Relaxed surfaces of CeCu3Mn4O12 (Im-3)

Miller indices refer to the conventional cell with roughly a = 7.3 Å. A slab's termination, or an adsorbate's site, needn't be the most stable one. Unless it was free, the lattice is the bulk crystal's, which may come from another functional.

A (110) slab with H added as an adsorbate (2 Ce, 6 Cu, 1 H, 8 Mn and 24 O atoms, net moment 22.9 μB), relaxed in RPBE with the first 20 atoms held:
41
Lattice="6.4237 0 0 -2.1412 6.0563 0 0 0 25.4444" pbc="T T F"
O 1.808 0.636 6.602
O 4.286 4.14 6.602
O 4.213 1.563 6.912
O 0.564 4.144 7.206
Mn -0.994 2.997 7.443
Cu -2.004 5.959 7.395
Mn 1.125 5.994 7.443
Ce 2.4 2.845 7.463
O 0.207 1.715 8.345
O 2.734 5.289 8.345
O 2.659 0.978 9.134
O 4.247 3.224 9.134
O 1.631 3.389 9.956
Mn 1.071 1.514 10.093
Cu 4.282 1.514 10.093
Cu 0 4.542 10.093
Mn 3.212 4.542 10.093
O -1.631 5.695 10.229
O -0.511 1.972 11.159
O 2.253 5.88 11.159
O 2.013 1.268 11.796
O 3.754 3.743 11.797
O -0.142 4.642 12.122
Mn -1.065 3.024 12.693
Cu 2.109 3.055 12.656
Mn 1.07 6.05 12.728
Ce 0.006 0.002 12.767
O 4.439 1.404 13.333
O 0.502 2.37 13.577
O 2.19 4.792 13.614
O 2.072 0.18 14.303
O 4.804 4.067 14.281
O 5.991 0.273 15.31
Mn 1.148 1.65 15.337
Mn 3.213 4.44 15.344
Cu 0.021 4.487 15.339
Cu 4.504 1.541 15.382
O 2.886 2.582 15.686
O 0.072 2.749 16.241
O 1.67 4.961 16.434
H 1.561 4.29 17.135

A (110) slab (2 Ce, 6 Cu, 8 Mn and 24 O atoms, net moment 21.9 μB), relaxed in RPBE with the first 20 atoms held:
40
Lattice="6.4237 0 0 -2.1412 6.0563 0 0 0 25.4444" pbc="T T F"
O 1.808 0.636 6.602
O 4.286 4.14 6.602
O 4.213 1.563 6.912
O 0.564 4.144 7.206
Mn -0.994 2.997 7.443
Cu -2.004 5.959 7.395
Mn 1.125 5.994 7.443
Ce 2.4 2.845 7.463
O 0.207 1.715 8.345
O 2.734 5.289 8.345
O 2.659 0.978 9.134
O 4.247 3.224 9.134
O 1.631 3.389 9.956
Mn 1.071 1.514 10.093
Cu 4.282 1.514 10.093
Cu 0 4.542 10.093
Mn 3.212 4.542 10.093
O -1.631 5.695 10.229
O -0.511 1.972 11.159
O 2.253 5.88 11.159
O 2.016 1.259 11.79
O 3.766 3.735 11.79
O -0.129 4.633 12.126
Cu 2.123 3.039 12.641
Mn 3.185 0.016 12.728
Mn 5.329 3.047 12.727
Ce -2.135 6.051 12.768
O 4.422 1.414 13.329
O 0.524 2.354 13.591
O 2.238 4.775 13.592
O 2.039 0.193 14.271
O 4.778 4.067 14.27
O 5.953 0.329 15.288
Mn 1.045 1.724 15.301
Mn 3 4.495 15.3
Cu 4.346 1.479 15.362
Cu -0.01 4.545 15.368
O 2.75 2.6 15.603
O 0.029 2.792 16.212
O 1.657 5.09 16.213

A (110) slab with Cl added as an adsorbate (2 Ce, 1 Cl, 6 Cu, 8 Mn and 24 O atoms, net moment 20.9 μB), relaxed in RPBE with the first 20 atoms held:
41
Lattice="6.4237 0 0 -2.1412 6.0563 0 0 0 25.4444" pbc="T T F"
O 0.049 2.784 6.74
O 1.674 5.082 6.74
O 2.763 2.588 7.347
Cu 4.352 1.465 7.58
Mn 1.057 1.703 7.644
Cu 0.008 4.536 7.594
Mn 3.03 4.492 7.644
O 5.963 0.325 7.659
O 2.051 0.177 8.693
O 4.799 4.064 8.693
O 0.525 2.336 9.353
O 2.255 4.782 9.353
O 4.394 1.435 9.604
Ce 0 0 10.229
Mn 3.212 0 10.229
Mn -1.071 3.028 10.229
Cu 2.141 3.028 10.229
O -0.112 4.621 10.855
O 2.029 1.259 11.159
O 3.772 3.723 11.159
O -0.495 1.956 11.79
O 2.255 5.871 11.771
O -1.619 5.689 12.719
Cu 4.28 1.489 12.79
Mn 1.074 1.497 12.873
Cu 0.032 4.538 12.861
Mn 3.198 4.54 12.851
O 1.648 3.369 12.975
O 2.683 0.992 13.847
O 4.186 3.187 13.779
O 0.184 1.754 14.594
O 2.709 5.309 14.582
O 0.218 4.399 14.876
Mn 5.323 3.059 15.319
Mn 3.171 0.021 15.472
Ce 2.31 2.964 15.505
Cu -2.065 6.01 15.521
O 4.112 1.647 15.983
O 1.729 0.713 16.289
O 4.344 4.187 16.274
Cl 1.563 4.842 17.467

A (110) slab with Cl added as an adsorbate (2 Ce, 1 Cl, 6 Cu, 8 Mn and 24 O atoms, net moment 21 μB), relaxed in RPBE with the first 20 atoms held:
41
Lattice="6.4237 0 0 -2.1412 6.0563 0 0 0 25.4444" pbc="T T F"
O 1.808 0.636 6.602
O 4.286 4.14 6.602
O 4.213 1.563 6.912
O 0.564 4.144 7.206
Mn -0.994 2.997 7.443
Cu -2.004 5.959 7.395
Mn 1.125 5.994 7.443
Ce 2.4 2.845 7.463
O 0.207 1.715 8.345
O 2.734 5.289 8.345
O 2.659 0.978 9.134
O 4.247 3.224 9.134
O 1.631 3.389 9.956
Mn 1.071 1.514 10.093
Cu 4.282 1.514 10.093
Cu 0 4.542 10.093
Mn 3.212 4.542 10.093
O -1.631 5.695 10.229
O -0.511 1.972 11.159
O 2.253 5.88 11.159
O 2.019 1.269 11.791
O 3.762 3.742 11.79
O -0.125 4.637 12.112
Cu 2.142 3.057 12.674
Mn 5.317 3.075 12.724
Mn 1.036 6.053 12.74
Ce 6.399 0 12.771
O 4.378 1.452 13.295
O 0.524 2.364 13.566
O 2.23 4.811 13.611
O 2.009 0.2 14.245
O 4.788 4.068 14.225
O 5.883 0.404 15.155
Mn 1.035 1.785 15.247
Cu 4.257 1.503 15.305
Cu -0.065 4.588 15.409
O 2.666 2.624 15.504
Mn 3.02 4.6 15.453
O 0.056 2.796 16.174
O 1.577 5.203 16.197
Cl 4.252 4.499 17.321
